Relaxed structures: P4/nmm PrOBr(001) on Fd-3m Ge(100)

1 cell of PrOBr(001) on 1 of Ge(100), with [010] along [011]; the film is strained by −2.5% and −2.5% in the plane and +4.2% along its normal. The learned potential PET-MAD placed the film on the substrate, for up to three pairs of terminations. DFT then relaxed up to 6 Å on each side of the interface, with the rest of the substrate held and the rest of the film rigid, and the same atoms of each slab alone.

The interface (6 Br, 16 Ge, 2 H, 6 O and 6 Pr atoms), relaxed in r2SCAN+rVV10:
36
Lattice="4.0008 0 0 0 4.0008 0 0 0 60.48" pbc="T T F"
H 1.194 2.016 7.471
H 2.812 2.007 7.476
Ge 0.005 2.009 8.415
Ge 0.003 0.008 9.792
Ge 2.004 0.005 11.201
Ge 2.001 2.005 12.622
Ge 0 2 14.039
Ge 0 0 15.454
Ge 2 0 16.868
Ge 2 2 18.283
Ge 0 2 19.697
Ge 0 0 21.111
Ge 2 0 22.526
Ge 2 2 23.941
Ge 3.992 1.999 25.365
Ge 3.931 4 26.791
Ge 1.919 3.998 28.214
Ge 2.25 1.997 29.596
Br 0.262 3.996 31.858
Pr 2.224 1.995 33.423
O 0.22 1.995 34.656
O 2.219 3.995 34.654
Pr 0.216 3.995 35.887
Br 2.21 1.995 37.441
Br 0.209 3.995 39.573
Pr 2.209 1.995 41.115
O 0.209 1.996 42.344
O 2.21 3.995 42.346
Pr 0.209 3.995 43.575
Br 2.21 1.995 45.117
Br 0.209 3.995 47.249
Pr 2.208 1.996 48.808
O 0.214 1.999 50.067
O 2.212 3.998 50.069
Pr 0.208 3.998 51.325
Br 2.207 2 52.966

The strained slab of P4/nmm PrOBr(001) alone (6 Br, 6 O and 6 Pr atoms), relaxed in r2SCAN+rVV10:
18
Lattice="4.0008 0 0 0 4.0008 0 0 0 34.56" pbc="T T F"
Br 0.069 3.994 6.722
Pr 2.07 1.994 8.356
O 0.069 1.994 9.586
O 2.07 3.994 9.586
Pr 0.069 3.995 10.819
Br 2.069 1.993 12.377
Br 0.069 3.994 14.509
Pr 2.069 1.993 16.051
O 0.069 1.994 17.281
O 2.069 3.993 17.282
Pr 0.069 3.994 18.512
Br 2.069 1.993 20.053
Br 0.069 3.994 22.185
Pr 2.067 1.994 23.745
O 0.074 1.997 25.003
O 2.072 3.997 25.006
Pr 0.067 3.996 26.261
Br 2.067 1.998 27.903
